Relaxed structures from a DFT study of C on O's site in a stack of amorphous HfO2 between Pt(111) electrodes

They can include metastable forms and reference structures, such as a clean host or a free molecule. Learned potentials proposed many of the starting structures, and made any amorphous part.

A periodic cell (CHf46O91Pt75), relaxed in r2SCAN:
213
Lattice="10.0476 0 0 0.3865 10.0402 0 -0.5314 -0.224 28.2501" pbc="T T T"
Pt 2.815 3.068 0.044
Pt 9.091 7.196 0.024
Pt 7.128 9.238 0.03
Pt 9.85 9.85 0.031
Pt 7.574 1.86 0.052
Pt 5.56 3.728 0.1
Pt 3.613 5.747 0.134
Pt 6.306 6.405 0.094
Pt 4.696 1.145 0.151
Pt 9.825 4.061 2.103
Pt 9.064 1.355 2.321
Pt 1.642 1.998 2.332
Pt 7.139 3.405 2.279
Pt 2.439 4.684 2.338
Pt 7.869 6.043 2.266
Pt 0.528 6.69 2.292
Pt 3.211 7.408 2.289
Pt 5.925 8.064 2.252
Pt 8.607 8.725 2.308
Pt 1.275 9.354 2.339
Pt 3.571 0.001 2.372
Pt 6.337 0.731 2.352
Pt 4.345 2.687 2.43
Pt 5.142 5.35 2.38
Pt 8.659 2.935 4.513
Pt 1.267 3.621 4.542
Pt 4.764 6.956 4.533
Pt 7.885 0.227 4.579
Pt 0.532 0.922 4.602
Pt 5.954 2.23 4.587
Pt 3.97 4.259 4.632
Pt 6.699 4.902 4.553
Pt 9.392 5.577 4.569
Pt 2.036 6.279 4.571
Pt 7.463 7.58 4.569
Pt 10.145 8.247 4.588
Pt 2.804 8.932 4.614
Pt 5.558 9.594 4.564
Pt 3.226 1.568 4.66
Pt 7.488 1.766 6.82
Pt 0.12 2.504 6.836
Pt 5.532 3.729 6.811
Pt 8.229 4.477 6.827
Pt 3.613 5.817 6.784
Pt 6.332 6.469 6.796
Pt 4.427 8.471 6.831
Pt 2.059 0.423 6.896
Pt 4.763 1.036 6.888
Pt 2.817 3.132 6.868
Pt 0.892 5.16 6.886
Pt 9.032 7.162 6.897
Pt 1.655 7.833 6.875
Pt 7.137 9.132 6.863
Pt 9.81 9.826 6.854
Pt 5.228 5.322 9.04
Pt 3.274 7.285 9.046
Pt 6.291 0.609 9.135
Pt 1.651 1.986 9.113
Pt 4.386 2.568 9.128
Pt 7.094 3.31 9.126
Pt 8.999 1.331 9.16
Pt 9.788 4.055 9.172
Pt 2.465 4.677 9.151
Pt 7.867 6.021 9.2
Pt 5.967 7.966 9.239
Pt 0.568 6.748 9.259
Pt 1.182 9.401 9.31
Pt 3.93 9.929 9.306
Pt 8.601 8.686 9.372
C 3.444 9.564 11.137
O 9.642 4.241 11.239
O 3.162 5.153 11.466
Hf 4.134 3.331 11.561
O 5.628 4.656 11.598
O 3.016 8.429 11.58
Hf 8.417 1.213 11.699
Hf 4.694 6.642 11.789
Hf 0.65 8.063 11.806
Hf 7.737 4.848 11.94
O 3.182 0.501 12.006
O 9.11 6.816 11.992
Hf 7.55 8.291 12.116
Hf 1.247 4.738 12.222
O 5.476 8.576 12.179
O 6.729 0.333 12.311
O 7.724 2.878 12.543
O 2.314 3.011 12.529
O 6.625 6.508 12.541
O 9.336 9.361 12.545
O -0.101 1.777 12.841
O 1.622 6.669 12.89
O 5.05 2.38 13.079
Hf 4.949 0.25 13.339
Hf 1.72 1.268 13.574
O 4.275 6.607 13.7
O 1.493 9.289 13.709
O 0.307 4.467 13.954
O 7.733 4.823 14.017
O 7.648 8.073 14.199
Hf 8.846 2.925 14.394
Hf 2.635 7.652 14.482
O 4.073 9.091 14.49
Hf 6.478 6.322 14.695
O 3.428 1.473 14.758
O 5.763 0.487 15.147
O 0.914 2.146 15.124
Hf 5.13 2.902 15.09
Hf 9.303 9.033 15.056
O 8.598 0.985 15.167
O 0.423 7.356 15.243
O 5.072 4.828 15.561
O 7.025 2.802 15.692
O 2.482 5.789 15.663
Hf 0.551 5.463 15.752
O 9.417 3.715 16.218
O 5.508 7.322 16.191
Hf 3.921 -0.023 16.332
O 7.784 6.197 16.382
O 3.07 8.143 16.584
O 8.071 9.04 16.689
O 0.556 9.579 16.655
Hf 6.97 0.96 16.841
Hf 0.435 1.585 16.932
O 4.787 1.982 16.857
Hf 4.005 6.134 17.07
O 2.253 0.588 17.518
Hf 8.235 4.608 17.601
Hf 6.87 7.706 17.728
O 5.798 9.594 17.708
O 8.687 1.64 17.797
O 0.261 5.44 17.774
O 3.433 4.415 18.09
Hf 1.643 8.598 18.052
O 6.269 4.305 18.221
O 1.154 2.844 18.409
Hf 4.758 2.985 18.645
O 2.47 6.659 18.633
O 5.076 6.972 18.675
O 6.585 1.677 18.884
O 7.827 6.245 18.987
Hf 1.6 4.763 19.305
O 4.116 1.199 19.377
O 8.58 3.883 19.438
O 0.316 8.055 19.545
O 7.458 8.63 19.543
O 0.275 0.512 19.605
Hf 2.159 1.421 19.613
O 2.813 9.058 19.628
Hf 8.648 1.868 19.896
Hf 5.825 0.16 20.08
Hf 6.726 4.746 20.257
Hf 3.786 7.245 20.272
O 2.612 3.204 20.451
O 5.112 3.614 20.515
Hf 8.767 7.345 20.526
O 0.275 5.506 20.857
O 2.766 5.575 21.025
O 7.547 0.757 21.147
O 0.049 2.564 21.213
O 5.245 6.019 21.217
O 5.078 8.692 21.189
Hf 1.253 9.146 21.172
O 7.489 3.242 21.449
O 2.252 0.685 21.584
O 7.785 5.848 21.626
O 5.166 1.153 21.759
O 2.642 7.886 22.017
Hf 3.818 3.996 22.057
Hf 9.195 4.244 22.148
O 0.087 7.749 22.113
O 7.804 8.359 22.224
Hf 6.211 7.248 22.46
O -0.001 0.159 22.679
Hf 1.457 6.207 22.706
Hf 3.875 -0.011 22.862
Hf 1.081 1.912 22.887
Hf 6.732 1.858 22.898
O 1.156 4.073 22.954
O 5.596 3.659 23.246
O 3.045 2.532 23.266
O 8.828 2.742 23.565
O 9.522 5.673 23.62
O 3.155 5.273 23.719
O 5.167 8.408 23.78
Hf 9.205 8.851 23.76
O 7.744 0.48 24.078
O 6.269 6.159 24.107
O 2.359 0.002 24.208
O 5.083 0.95 24.162
O 0.969 7.53 24.566
O 0.912 2.298 24.946
Hf 2.369 3.784 24.943
Hf 6.011 4.423 25.123
O 8.144 7.71 25.136
Hf 8.973 1.717 25.327
O 6.886 2.493 25.346
O -0.261 -0.138 25.414
Hf 9.398 6.111 25.538
Hf 5.852 7.722 25.553
Hf 1.97 8.953 25.614
O 4.261 3.3 25.71
O 7.932 4.773 25.927
Hf 5.331 1.424 26.016
O 1.047 4.974 25.965
O 3.862 8.251 26.15
O 6.374 9.536 26.304
O 5.37 5.934 26.382
Pt -0.378 2.182 28.025
Pt 7.877 4.3 28.037
Pt 0.508 4.871 28.066
Pt 1.534 0.224 28.196
Pt 1.125 7.603 28.154
Pt 3.796 8.239 28.219

A periodic cell (Hf46O92Pt75), relaxed in r2SCAN:
213
Lattice="10.0476 0 0 0.3865 10.0402 0 -0.5314 -0.224 28.2501" pbc="T T T"
Pt 7.673 1.885 0.002
Pt 2.932 3.152 0.026
Pt 9.196 7.241 0
Pt 7.221 9.278 0.01
Pt 5.668 3.794 0.103
Pt 6.421 6.464 0.093
Pt 4.804 1.214 0.163
Pt 3.714 5.814 0.152
Pt 10.006 4.157 2.094
Pt 7.314 3.499 2.226
Pt 8.026 6.134 2.247
Pt 6.495 0.82 2.322
Pt 9.23 1.438 2.286
Pt 1.82 2.092 2.302
Pt 0.691 6.776 2.28
Pt 3.384 7.474 2.334
Pt 6.079 8.144 2.268
Pt 8.771 8.812 2.264
Pt 1.447 9.437 2.307
Pt 3.733 0.076 2.357
Pt 4.525 2.793 2.419
Pt 2.613 4.78 2.377
Pt 5.301 5.451 2.429
Pt 8.882 3.051 4.448
Pt 8.095 0.309 4.538
Pt 6.184 2.381 4.539
Pt 1.487 3.715 4.549
Pt 5.78 9.706 4.542
Pt 0.735 1.005 4.563
Pt 3.428 1.702 4.605
Pt 6.935 5.033 4.555
Pt 9.648 5.691 4.556
Pt 2.279 6.361 4.645
Pt 7.674 7.666 4.557
Pt 0.326 8.335 4.552
Pt 3.035 9.026 4.583
Pt 4.178 4.372 4.695
Pt 4.985 7.023 4.652
Pt 7.75 1.886 6.722
Pt 2.323 0.577 6.811
Pt 5.046 1.227 6.782
Pt 0.411 2.623 6.777
Pt 5.805 3.897 6.823
Pt 8.524 4.586 6.771
Pt 9.318 7.232 6.846
Pt 4.673 8.604 6.818
Pt 7.368 9.227 6.812
Pt 10.084 9.905 6.798
Pt 3.088 3.273 6.918
Pt 6.559 6.548 6.932
Pt 1.968 7.915 6.869
Pt 1.191 5.245 6.981
Pt 3.9 5.912 7.021
Pt 9.299 1.503 8.986
Pt 7.418 3.433 9.016
Pt 4.048 0.195 9.061
Pt 6.657 0.794 9.105
Pt 1.963 2.148 9.126
Pt 4.685 2.727 9.128
Pt 8.901 8.783 9.101
Pt 1.47 9.545 9.129
Pt 0.031 4.192 9.208
Pt 8.153 6.143 9.152
Pt 3.607 7.401 9.185
Pt 6.26 8.13 9.24
Pt 0.847 6.845 9.319
Pt 2.754 4.81 9.369
Pt 5.524 5.334 9.366
O 3.173 9.155 10.13
O 9.568 4.147 11.198
O 5.717 4.32 11.292
O 9.113 9.095 11.375
Hf 8.515 1.142 11.496
O 3.068 5.051 11.587
Hf 4.007 3.118 11.744
Hf 4.245 6.893 11.931
Hf 0.556 7.812 11.932
Hf 7.623 4.769 12.022
O 8.808 6.61 11.972
O 3.475 1.118 12.104
Hf 7.345 8.175 12.102
O 0.273 1.204 12.178
O 5.302 8.643 12.208
O 2.579 7.953 12.254
O 6.817 0.251 12.415
Hf 1.06 4.56 12.378
O 6.284 6.401 12.509
O 7.932 2.737 12.555
O 2.248 3.08 12.901
Hf 4.955 0.356 13.215
O 5.18 2.571 13.317
O 1.107 6.341 13.306
Hf 1.782 1.128 13.524
O 0.697 8.962 13.701
O 4.129 6.719 13.914
O 9.949 4.25 13.97
O 7.345 4.671 14.034
O 7.603 7.992 14.121
O 3.389 9.53 14.349
Hf 8.463 2.812 14.544
Hf 2.329 7.659 14.455
Hf 6.231 6.295 14.685
O 0.456 1.811 14.863
O 8.151 0.85 15.091
O 3.14 1.828 15.135
O 5.445 0.46 15.182
Hf 9.149 8.955 15.202
Hf 4.874 2.944 15.281
O 4.904 4.885 15.651
Hf 0.386 5.388 15.715
O 2.303 5.714 15.658
O 0.29 7.343 15.691
O 6.874 2.868 15.958
O 5.372 7.39 16.17
Hf 3.708 0.061 16.336
O 9.347 3.563 16.278
O 7.584 6.099 16.363
O 2.935 8.164 16.516
O 0.416 9.663 16.651
O 7.908 8.974 16.805
Hf 6.768 0.897 16.916
Hf 0.325 1.642 16.865
O 4.739 1.922 17.038
Hf 3.824 6.171 17.015
Hf 8.004 4.484 17.549
O 2.091 0.581 17.563
O 0.105 5.331 17.738
O 8.593 1.522 17.776
Hf 6.702 7.633 17.752
O 5.625 9.549 17.76
O 3.292 4.418 18.047
Hf 1.466 8.569 18
O 6.076 4.243 18.3
O 1.041 2.813 18.405
O 2.305 6.642 18.582
O 4.912 6.924 18.652
Hf 4.518 2.981 18.776
O 6.508 1.608 18.945
O 7.693 6.155 18.976
Hf 1.455 4.743 19.22
O 3.976 1.119 19.435
O 8.445 3.794 19.391
O 0.167 8.011 19.514
O 0.146 0.448 19.638
Hf 2.012 1.374 19.618
O 7.296 8.523 19.588
O 2.655 8.989 19.602
Hf 8.547 1.791 19.881
Hf 5.706 0.095 20.065
Hf 3.653 7.202 20.24
O 2.639 3.189 20.317
Hf 6.655 4.654 20.273
Hf 8.653 7.264 20.506
O 5.093 3.483 20.621
O 0.156 5.458 20.818
O 2.639 5.545 21.005
O 7.468 0.681 21.165
O 0.03 2.518 21.174
O 5.125 5.941 21.192
O 4.948 8.622 21.186
Hf 1.133 9.095 21.155
O 7.469 3.166 21.475
O 2.15 0.636 21.586
O 7.69 5.779 21.639
O 5.092 1.058 21.78
Hf 3.732 3.981 22.04
O 2.541 7.856 22.02
Hf 9.154 4.189 22.127
O -0.018 7.69 22.096
O 7.699 8.287 22.259
Hf 6.095 7.184 22.43
O -0.08 0.099 22.701
Hf 1.384 6.176 22.685
Hf 3.775 -0.08 22.84
Hf 6.657 1.79 22.869
Hf 0.995 1.861 22.9
O 1.114 4.038 22.917
O 2.976 2.503 23.243
O 5.537 3.623 23.254
O 8.851 2.652 23.548
O 9.467 5.611 23.617
O 3.094 5.258 23.706
Hf 9.113 8.805 23.745
O 5.073 8.35 23.771
O 7.671 0.441 24.089
O 6.209 6.134 24.106
O 2.268 -0.017 24.203
O 4.981 0.888 24.17
O 0.894 7.506 24.562
Hf 2.333 3.754 24.924
O 0.87 2.282 24.975
Hf 5.966 4.399 25.112
O 8.097 7.662 25.16
Hf 8.918 1.687 25.328
O 6.847 2.473 25.317
O -0.329 -0.17 25.451
Hf 9.368 6.072 25.521
Hf 5.816 7.711 25.536
Hf 1.909 8.925 25.604
O 4.222 3.286 25.694
O 7.914 4.724 25.927
Hf 5.3 1.398 25.983
O 1.054 4.99 25.963
O 3.835 8.268 26.164
O 6.376 9.519 26.294
O 5.37 5.935 26.408
Pt -0.269 2.244 28.031
Pt 7.923 4.326 28.032
Pt 0.583 4.925 28.061
Pt 1.64 0.294 28.168
Pt 1.24 7.659 28.18
Pt 3.884 8.312 28.23
Pt 9.421 9.683 28.236
